Relaxed structures: amorphous Au40Ni35P25

A learned potential made each cell by melting and quenching, and DFT then relaxed it at 0 K.

A cell of the glass, with its volume free (Au39Ni34P25), relaxed in r2SCAN:
98
Lattice="11.3396 0 0 0 11.3396 0 0 0 11.3396" pbc="T T T"
Ni 5.568 6.088 0.095
P 3.521 6.949 0.168
Au 9.434 9.809 0.221
Ni 0.527 8.905 0.269
P 6.295 2.353 0.447
P 7.726 6.418 0.533
P 10.014 3.543 0.585
Ni 1.528 11.156 0.584
Ni 5.206 0.472 0.717
P 4.758 4.04 0.742
P 11.145 6.878 0.677
Au 10.544 1.127 0.798
P 3.171 1.254 0.84
Ni 2.68 3.383 0.813
Ni 0.615 4.817 1.175
Ni 9.482 5.585 1.617
Ni 1.9 7.256 1.627
P 1.955 9.486 1.889
Au 7.799 3.108 2.126
Au 7.383 10.322 2.092
Au 4.531 9.632 2.195
Au 6.492 7.399 2.316
P 1.344 3.179 2.554
Au 10.96 10.168 2.554
Ni 10.51 3.261 2.664
Au 5.355 4.77 2.927
Ni 11.117 6.953 2.883
Au 1.984 0.898 3.051
Au 9.224 0.955 3.211
Au 5.841 1.291 3.174
Au 2.531 5.132 3.174
Au 8.99 8.536 3.512
P 10.305 5.143 3.773
Au 7.963 5.394 3.84
P 1.639 7.541 3.887
Au 4.135 7.258 3.967
Ni 2.417 9.754 4.019
P 4.165 11.209 4.229
Au 6.124 9.11 4.455
Au 4.254 3.04 4.91
Au 11.28 0.306 5.039
Au 1.401 2.839 5.044
Ni 0.212 8.833 4.973
Au 7.555 0.054 5.116
Au 7.085 2.893 5.106
Au 9.879 3.03 5.205
Ni 0.327 6.243 5.263
Au 5.699 5.472 5.616
Ni 2.727 0.672 5.72
Au 7.795 7.343 5.801
Au 2.96 5.302 5.979
Ni 4.02 9.928 6.05
Ni 2.277 7.9 6.076
P 1.648 10.085 6.202
P 10.209 7.535 6.276
Au 9.536 9.831 6.277
Au 5.372 0.91 6.533
P 0.663 4.543 6.712
Au 8.095 4.723 6.923
Au 9.188 1.131 7.038
P 4.097 8.14 7.25
Au 6.503 9.742 7.162
Ni 1.556 2.683 7.69
Ni 5.927 7.142 7.712
P 3.346 1.401 7.762
Ni 11.089 6.206 7.863
Ni 10.44 3.68 7.973
Ni 1.611 0.075 8.052
Au 7.003 2.509 8.15
Au 4.206 3.678 8.062
P 1.768 7.236 8.183
Ni 9.009 7.528 8.177
P 11.171 1.502 8.321
Ni 1.911 5.08 8.474
P 9.224 5.424 8.938
Au 3.961 9.961 8.944
Au 8.779 10.291 8.904
P 5.297 5.592 9.036
P 7.217 8.429 9.087
Au 11.215 8.571 9.117
Ni 3.717 7.244 9.266
Au 5.034 1.103 9.516
Ni 7.313 6.303 9.618
Au 9.261 2.232 9.803
Ni 11.008 11.297 9.83
P 1.557 10.197 9.945
Ni 5.997 3.825 10.197
Au 1.596 1.827 10.262
Ni 3.628 5.019 10.421
Ni 10.808 4.985 10.371
P 1.55 4.266 10.498
Ni 1.508 6.59 10.518
Ni 9.419 7.209 10.731
Au 7.546 0.426 10.923
Ni 8.333 4.464 10.927
P 5.18 9.781 11.137
Ni 6.979 8.49 11.215
Ni 3.059 9.072 11.319

A cell of the glass, with its volume free (Au41Ni36P25), relaxed in r2SCAN:
102
Lattice="11.5251 0 0 0 11.5251 0 0 0 11.5251" pbc="T T T"
Au 8.275 3.822 0.302
P 11.498 2.334 0.44
Au 6.507 10.951 0.544
P 3.457 9.507 0.828
Au 10.803 8.082 0.924
Ni 10.712 4.224 1.062
Au 1.414 6.13 1.052
Au 3.889 0.336 1.189
Au 6.096 2.193 1.254
Au 4.317 5.697 1.493
Au 5.516 8.265 1.483
P 8.682 0.112 1.559
Au 8.24 9.038 1.629
Au 3.361 3.05 1.836
Ni 1.634 10.458 1.789
Ni 10.668 10.683 1.895
Ni 10.139 1.693 2.229
Au 9.323 6.054 2.282
Ni 0.762 2.802 2.448
Ni 2.835 8.104 2.378
Au 7.499 3.984 2.844
P 0.737 8.657 2.764
P 0.537 0.616 2.949
P 11.488 4.883 2.944
Ni 7.811 1.368 3.179
P 3.186 6.128 3.515
Au 7.219 7.25 3.525
Au 5.227 0.884 3.648
Ni 1.092 6.641 3.574
Au 9.867 8.81 3.813
Au 5.995 9.756 3.938
Au 3.206 10.469 3.949
Ni 2.341 1.52 4.015
Ni 10.034 0.124 4.189
P 3.992 2.938 4.155
Ni 2.042 4.217 4.157
Ni 0.664 10.338 4.178
P 9.528 2.274 4.292
P 7.749 11.164 4.44
Ni 11.047 3.712 4.683
P 6.703 5.186 4.733
Au 4.465 7.715 4.698
Ni 6.096 3.033 4.935
Ni 4.468 4.981 4.903
Ni 8.486 3.785 5.509
P 1.221 2.599 5.562
P 0.243 6.772 5.557
Ni 2.361 6.183 5.781
Ni 8.269 1.162 5.913
P 10.119 5.307 5.891
Ni 8.217 6.336 5.87
Ni 9.06 10.219 5.919
P 11.194 11.065 5.977
Ni 10.753 1.738 6.187
Ni 11.243 8.776 6.188
Au 6.514 8.376 6.52
Au 4.257 10.068 6.46
Au 5.691 0.889 6.577
Au 2.923 1.065 6.613
P 9.145 8.13 6.557
Ni 1.542 10.367 6.792
Ni 6.268 4.776 6.855
P 1.96 8.275 6.877
P 7.146 2.76 6.973
P 3.974 5.195 7.06
Ni 3.941 7.467 7.282
Au 1.872 3.665 7.708
P 8.954 11.462 7.78
Ni 11.198 0.134 8.082
Ni 9 2.134 8.135
Au 10.007 4.641 8.144
Au 1.2 6.317 8.145
Au 4.58 3.048 8.209
Ni 8.431 9.378 8.208
P 11.374 2.353 8.349
Au 7.534 6.641 8.523
Au 5.978 10.436 8.536
Au 10.26 7.502 8.664
Ni 2.852 9.279 8.686
Ni 5.094 5.85 8.813
P 1.858 11.318 8.756
Au 7.164 3.987 9.25
P 4.391 7.834 9.359
Ni 8.105 11.389 9.778
Au 3.226 1.429 9.959
Au 5.912 1.29 10.057
Au 10.182 9.852 10.114
Ni 0.621 1.11 10.188
Ni 10.347 3.009 10.189
P 8.437 1.937 10.283
Au 1.096 8.211 10.311
Au 11.412 5.483 10.404
Au 3.038 6.111 10.388
Au 7.283 8.767 10.487
Ni 4.699 9.528 10.611
Ni 2.275 10.563 10.84
Au 4.692 3.8 10.929
Au 1.875 3.628 11.049
Au 8.979 6.564 11.031
Au 6.3 6.086 11.179
Ni 9.968 0.724 11.432
P 0.271 10.881 11.524

A cell of the glass, with its volume free (Au39Ni34P25), relaxed in r2SCAN:
98
Lattice="11.3854 0 0 0 11.3854 0 0 0 11.3854" pbc="T T T"
Ni 8.034 4.629 0.187
Au 4.123 2.197 0.45
P 5.835 4.59 0.61
Au 3.576 10.875 0.7
Au 9.388 0.158 0.833
Au 6.654 6.865 0.779
Au 8.646 8.763 0.965
Ni 10.595 6.656 1.143
Au 6.654 0.163 1.219
Au 10.369 3.956 1.448
Au 3.364 8.249 1.477
Ni 2.723 5.626 1.723
Au 11.259 9.376 1.771
Ni 0.391 0.68 2.001
P 1.086 7.189 1.984
Ni 4.584 4.181 2.391
Au 7.382 4.016 2.613
Au 2.735 1.539 2.685
Au 8.576 6.53 2.784
Ni 0.611 5.234 3.024
P 2.327 3.906 3.111
Au 5.538 1.935 3.245
P 4.21 6.233 3.23
Au 5.827 7.887 3.196
Au 2.145 10.22 3.186
Au 4.861 10.651 3.204
Au 7.572 9.885 3.303
Au 8.406 1.095 3.41
Ni 0.461 2.768 3.613
P 9.657 3.061 3.591
Ni 10.984 7.466 3.762
Ni 2.149 6.976 3.901
P 0.575 0.67 4.192
Au 10.298 10.341 4.247
P 9.02 8.309 4.415
Ni 3.667 3.306 4.698
Ni 3.799 8.684 4.651
Ni 8.935 4.667 4.881
P 10.938 5.554 4.882
Au 6.16 4.095 5.04
P 3.928 5.354 5.219
Au 6.516 0.214 5.351
Ni 1.609 4.713 5.384
P 1.769 8.58 5.365
Ni 7.167 7.682 5.47
Ni 1.206 10.641 5.738
Au 3.848 11.172 5.785
Au 1.914 1.89 6.009
Au 10.814 3.091 6.085
Ni 9.519 6.868 6.071
Ni 0.62 6.904 6.248
Au 8.04 2.506 6.264
P 7.614 5.672 6.33
P 5.129 8.198 6.26
Au 9.065 11.348 6.411
Ni 3.091 6.978 6.474
Ni 5.5 6.102 6.667
Au 4.962 2.151 6.813
P 1.712 5.459 7.512
Au 8.347 8.807 7.493
Ni 9.084 4.562 7.583
P 10.7 8.145 7.587
Ni 1.409 9.023 7.647
P 2.297 11.111 7.641
Au 5.795 9.985 7.675
Ni 7.038 0.887 7.992
Au 2.914 3.399 8.039
Ni 6.544 4.195 8.004
Au 11.304 11.361 8.016
P 10.893 3.225 8.443
Ni 4.573 7.744 8.437
P 8.988 0.445 8.81
P 5.253 5.739 8.822
Ni 0.664 6.984 8.845
Ni 3.466 9.949 9.087
P 6.078 2.412 9.216
Ni 8.271 2.729 9.217
Ni 3.108 5.86 9.26
P 8.129 5.094 9.419
P 2.564 8.035 9.374
Ni 0.992 4.573 9.456
Au 7.105 7.321 9.521
Au 2.781 1.046 9.57
Ni 10.418 1.648 9.938
Au 5.426 0.207 10.028
Au 9.879 8.099 9.979
Au 7.859 10.09 9.996
Ni 4.666 4.031 10.069
Ni 10.041 4.222 10.151
P 11.057 6.061 10.559
Au 1.257 9.657 10.694
Au 5.271 8.938 10.916
P 2.649 4.654 11.129
Ni 1.685 6.87 11.183
P 0.275 0.347 11.281
Au 1.249 2.623 11.288
Ni 6.638 2.572 11.345
P 8.868 2.541 11.382

A cell of the glass, with its volume free (Au41Ni36P25), relaxed in r2SCAN:
102
Lattice="11.5082 0 0 0 11.5082 0 0 0 11.5082" pbc="T T T"
Ni 5.051 2.493 0.076
Ni 1.935 0.237 0.235
Ni 6.935 6.21 0.192
P 8.084 10.772 0.345
P 5.229 4.685 0.404
Ni 9.298 4.989 0.378
Ni 7.353 1.356 0.51
P 0.32 8.984 0.676
Ni 3.207 5.408 0.815
Ni 1.353 7.008 0.827
Ni 4.856 8.599 0.835
Ni 9.633 0.796 1.035
Ni 7.415 8.61 1.023
Ni 2.499 9.311 1.021
Ni 10.911 3.087 1.139
P 11.461 5.31 1.062
Ni 10.468 7.318 1.187
Ni 6.037 10.884 1.27
P 0.213 0.949 1.418
P 8.706 2.929 1.392
Ni 3.845 0.822 1.502
Ni 1.782 2.404 1.794
P 8.491 6.719 1.779
P 3.264 7.327 1.837
P 5.814 1.428 2.021
Au 9.668 9.758 2.013
Ni 5.145 6.083 2.085
Ni 7.478 4.805 2.291
Ni 0.722 10.472 2.297
Ni 10.086 5.323 2.734
P 6.01 9.193 2.727
P 2.824 10.852 2.807
Au 3.575 3.974 2.946
Ni 6.983 7.283 3.166
Ni 3.839 8.961 3.203
Au 0.81 4.094 3.464
Au 1.246 8.099 3.512
Au 10.564 0.63 3.584
Au 9.217 3.139 3.78
Au 6.674 11.255 3.842
Au 6.288 2.785 3.872
P 5.979 5.192 3.905
Au 9.902 7.621 3.926
Au 2.949 1.531 3.986
Au 3.611 6.498 4.24
P 10.441 5.195 4.887
Au 9.305 10.038 4.928
Au 1.212 10.968 4.938
Au 5.602 8.396 5.134
Au 4.052 10.654 5.31
Au 8.426 1.129 5.471
Au 1.218 6.096 5.544
Au 7.439 6.251 5.485
Au 2.721 3.766 5.63
Au 0.113 8.617 5.972
Au 5.631 1.395 6.185
Au 11.062 1.767 6.154
Au 5.566 4.152 6.291
Ni 9.841 6.6 6.542
Au 7.089 10.406 6.54
Au 8.504 3.77 6.571
Ni 11.113 4.353 6.809
Au 2.785 1.13 6.869
Au 3.734 6.256 6.97
Au 2.858 9.1 7.208
P 1.248 2.958 7.371
P 7.928 7.273 7.527
Au 0.249 10.862 7.583
Au 9.473 9.062 7.742
Au 5.551 8.375 7.881
Au 4.912 11.028 8.134
Au 9.136 0.213 8.164
P 10.829 5.908 8.309
Au 1.29 7.239 8.306
P 8.554 2.421 8.62
Ni 6.814 3.917 8.664
P 4.908 5.067 8.675
Au 4.57 2.215 8.793
Ni 0.954 4.443 8.983
Ni 9.895 4.185 9.216
Ni 6.734 6.475 9.159
Au 2.391 11.054 9.284
Ni 1.864 2.147 9.414
Au 7.439 9.99 9.618
Au 11.313 9.299 9.903
P 6.779 2.08 9.985
P 8.104 5.124 10.023
Au 3.095 8.471 10.086
Au 11.238 0.499 10.18
Ni 3.537 4.159 10.21
P 11.41 2.935 10.302
P 2.22 5.993 10.428
Ni 11.4 6.161 10.443
Au 9.13 7.615 10.44
Ni 5.683 0.243 10.486
Ni 4.655 6.377 10.539
P 6.152 8.052 10.649
Ni 9.32 2.425 10.735
P 2.858 2.288 11.418
Ni 7.174 3.717 11.429
Ni 1.37 4.067 11.426
P 4.047 10.64 11.46

A cell of the glass, with its volume free (Au39Ni34P25), relaxed in r2SCAN:
98
Lattice="11.3537 0 0 0 11.3537 0 0 0 11.3537" pbc="T T T"
P 9.049 1.766 0.112
Ni 8.025 11.134 0.053
Ni 1.408 8.132 0.402
Ni 4.253 9.432 0.358
P 1.069 1.251 0.79
Ni 0.035 5.751 0.759
P 9.7 10.08 0.997
Au 5.173 6.19 1.144
Ni 8.836 6.054 1.159
P 6.185 10.35 1.22
P 7.327 7.653 1.306
P 4.437 0.312 1.472
Au 5.36 2.566 1.454
Ni 10.571 2.345 1.584
Au 1.634 3.468 1.627
Ni 2.397 10.799 1.589
Ni 2.324 6.115 1.754
P 2.877 8.569 1.912
P 0.001 7.571 2
Ni 11.265 11.276 2.012
P 10.231 4.478 2.086
Ni 9.229 8.306 2.292
Au 7.888 1.664 2.396
Au 6.971 4.359 2.697
Ni 4.538 9.777 2.881
Ni 7.018 9.247 2.961
Au 3.932 4.302 3.06
Ni 4.028 7.288 3.15
Ni 6.786 6.854 3.342
P 10.036 1.124 3.376
Ni 0.34 5.77 3.376
P 1.525 11.335 3.501
Au 5.001 1.081 3.873
Ni 9.248 5.24 3.859
Ni 2.114 9.261 3.924
Au 11.107 3.141 4.14
P 2.529 6.047 4.058
Ni 11.019 8.23 4.065
P 9.04 9.541 4.086
Au 2.422 2.037 4.285
P 5.505 8.314 4.361
Ni 10.878 10.716 4.402
Au 7.424 11.287 4.566
Ni 8.702 7.518 4.844
P 7.329 5.369 4.891
Au 7.169 2.658 5.026
P 10.579 6.33 5.206
Au 4.151 10.116 5.461
Ni 1.339 7.07 5.587
Ni 3.854 7.311 5.586
Ni 1.701 11.113 5.634
Au 4.438 3.412 5.691
Au 1.72 4.296 5.777
P 0.669 9.25 5.811
Ni 6.407 7.095 6.028
Ni 9.77 9.329 6.192
Au 9.555 0.654 6.292
Au 9.749 3.391 6.539
Ni 8.802 5.764 6.466
Au 5.467 0.904 6.658
P 4.757 5.61 6.697
Ni 6.616 4.567 6.785
Au 6.831 9.758 6.845
Au 0.706 1.856 6.891
P 8.351 7.885 7.06
P 2.612 7.486 7.42
Au 11.223 5.606 7.532
Ni 0.585 8.163 7.739
Au 3.049 0.078 7.788
Au 7.538 2.231 7.808
Au 4.381 9.013 8.036
Au 3.005 2.762 8.131
Au 0.077 10.737 8.096
Au 3.226 5.425 8.556
Au 8.695 11.126 8.734
Au 8.253 4.9 8.866
Au 6.623 7.349 8.856
Ni 9.451 7.572 8.931
Au 5.466 3.757 8.997
Au 9.967 2.419 9.181
Au 5.851 10.998 9.219
Ni 2.731 7.766 9.657
Au 1.116 1.401 9.792
Au 0.774 4.124 9.839
Ni 0.337 6.723 9.85
P 0.424 8.915 9.791
P 8.632 9.263 10.205
Au 2.337 10.336 10.291
Au 3.966 1.331 10.475
Au 6.817 1.889 10.497
P 9.709 6.035 10.507
P 4.84 7.662 10.512
P 2.118 6.015 10.921
Ni 6.59 9.011 10.91
Au 3.695 4.112 11.176
Ni 9.638 3.964 11.299
Au 7.008 4.516 11.299
Ni 10.276 8.232 11.315

A cell of the glass, with its volume free (Au41Ni36P25), relaxed in r2SCAN:
102
Lattice="11.47 0 0 0 11.47 0 0 0 11.47" pbc="T T T"
Au 7.1 3.408 0.304
Ni 9.387 7.182 0.534
Au 6.756 9.197 0.477
Au 5.165 6.469 0.647
P 10.86 8.855 0.727
Ni 0.387 6.842 0.942
Ni 2.716 7.489 0.859
P 2.76 9.816 0.961
Au 0.894 2.546 1.074
Ni 3.566 4.067 1.238
Au 10.434 0.607 1.513
P 10.222 5.613 1.846
Ni 4.028 0.025 1.88
P 5.687 4.487 1.931
P 2.025 5.61 1.93
Au 9.478 3.251 2.005
Ni 4.503 8.872 2.022
Au 7.572 0.954 2.118
Ni 5.242 2.296 2.091
Au 9.028 9.662 2.055
P 3.062 2.086 2.154
P 8.277 6.994 2.489
P 5.925 10.546 2.57
Au 1.466 11.162 2.582
Ni 3.976 5.699 3.004
Ni 6.781 8.499 3.07
Au 0.103 8.584 3.08
Ni 7.152 3.459 3.301
Ni 2.08 3.84 3.33
Ni 0.349 5.909 3.354
Ni 6.579 5.91 3.442
Ni 9.245 5.424 3.733
P 4.99 7.5 3.732
Au 0.276 1.954 3.827
Ni 3.651 1.47 4.095
Au 2.459 7.657 4.089
Au 10.402 10.893 4.126
P 5.589 2.317 4.303
Au 4.004 10.328 4.251
Au 8.899 1.784 4.461
Au 7.659 10.546 4.557
P 0.067 4.205 4.687
Au 9.08 7.988 4.653
P 3.577 4.334 4.891
P 7.705 4.624 5.093
Au 1.303 10.154 5.282
Ni 1.715 5.383 5.54
Ni 4.292 6.413 5.492
Ni 2.242 2.726 5.612
Ni 5.63 4.156 5.568
Ni 9.64 3.998 5.699
Au 0.196 7.5 5.783
Au 6.886 6.717 6.008
P 7.645 0.8 6.363
Au 11.145 0.78 6.375
Ni 5.603 1.696 6.369
Au 3.294 0.395 6.482
Au 3.397 8.933 6.593
Au 5.767 10.529 6.625
Ni 0.289 3.546 6.82
Ni 7.618 3.122 6.883
Ni 3.552 4.635 7.111
Au 8.36 9.094 7.133
Au 9.426 6.494 7.163
P 1.597 1.801 7.501
Au 11.106 9.585 7.596
P 9.676 3.185 7.678
P 5.566 3.589 7.703
P 1.267 5.36 7.676
P 3.941 6.843 7.658
Au 5.923 8.049 8.124
Au 9.059 0.173 8.239
Ni 0.193 7.075 8.597
Au 4.205 1.883 8.772
Ni 11.194 2.01 8.755
Ni 10.801 4.755 8.779
Ni 1.856 3.523 8.913
Ni 2.48 8.198 8.95
Ni 3.767 10.5 8.851
P 1.523 10.145 8.983
Au 8.195 4.558 9.196
Ni 2.884 5.742 9.222
Au 6.984 1.918 9.293
Au 6.467 10.486 9.285
Ni 1.971 0.778 9.437
Au 5.534 5.02 9.766
P 9.854 6.485 9.82
Au 9.339 8.955 9.832
Au 7.355 6.998 10.329
Au 11.132 11.235 10.276
P 0.187 3.375 10.427
P 3.478 3.921 10.442
P 1.483 6.966 10.432
Au 4.543 8.559 10.488
Au 9.451 2.307 10.776
P 3.436 11.31 10.858
Ni 1.169 9.076 10.974
Au 8.409 11.282 11.104
Ni 1.654 4.918 11.282
Ni 10.367 4.895 11.293
Au 5.696 0.689 11.398
Ni 3.364 1.947 11.437
